Relaxed structures from a DFT study of gaseous NEtMe; name: ethylmethylaminyl radical

They can include metastable forms and fragments. An ion may have rearranged or come apart. Learned potentials proposed many of the starting structures.

The neutral form of the molecule with SMILES CC[N]C (3 C, 8 H and 1 N atoms, doublet), relaxed in ωB97X-D3(BJ):
12
pbc="F F F"
C -1.665 -0.765 0.182
C -0.369 0.005 0.383
N 0.504 -0.108 -0.755
C 1.733 0.61 -0.559
H -1.456 -1.825 0.021
H -2.318 -0.667 1.053
H -2.198 -0.39 -0.695
H 0.158 -0.354 1.283
H -0.579 1.071 0.574
H 2.276 0.227 0.319
H 1.542 1.677 -0.369
H 2.374 0.517 -1.437

The cation of the molecule with SMILES CC[N]C (3 C, 8 H and 1 N atoms, charge +1, singlet), relaxed in ωB97X-D3(BJ):
12
pbc="F F F"
C -1.881 -0.299 -0.087
C -0.419 -0.435 -0.225
N 0.423 0.42 0.217
C 1.885 0.33 0.104
H -2.175 0.61 0.436
H -2.331 -0.319 -1.085
H -2.265 -1.177 0.444
H 0.059 1.241 0.694
H -0.005 -1.305 -0.733
H 2.248 1.196 -0.45
H 2.315 0.325 1.105
H 2.146 -0.587 -0.421

The anion of the molecule with SMILES CC[N]C (3 C, 8 H and 1 N atoms, charge -1, singlet), relaxed in ωB97X-D3(BJ):
12
pbc="F F F"
C -1.653 -0.762 0.186
C -0.338 0.002 0.35
N 0.495 -0.138 -0.78
C 1.691 0.589 -0.566
H -1.445 -1.825 0.024
H -2.303 -0.657 1.066
H -2.188 -0.392 -0.696
H 0.143 -0.355 1.309
H -0.599 1.078 0.586
H 2.282 0.261 0.339
H 1.542 1.696 -0.393
H 2.373 0.502 -1.426

The neutral form of the molecule with SMILES CC=NC (3 C, 7 H and 1 N atoms, singlet), relaxed in ωB97X-D3(BJ):
11
pbc="F F F"
C 1.857 0.157 -0.067
C 0.417 -0.214 0.112
N -0.525 0.531 -0.271
C -1.883 0.072 -0.049
H 2.363 0.193 0.903
H 1.936 1.129 -0.554
H 2.371 -0.597 -0.671
H 0.216 -1.183 0.598
H -2.403 0.018 -1.008
H -1.936 -0.911 0.442
H -2.413 0.804 0.566
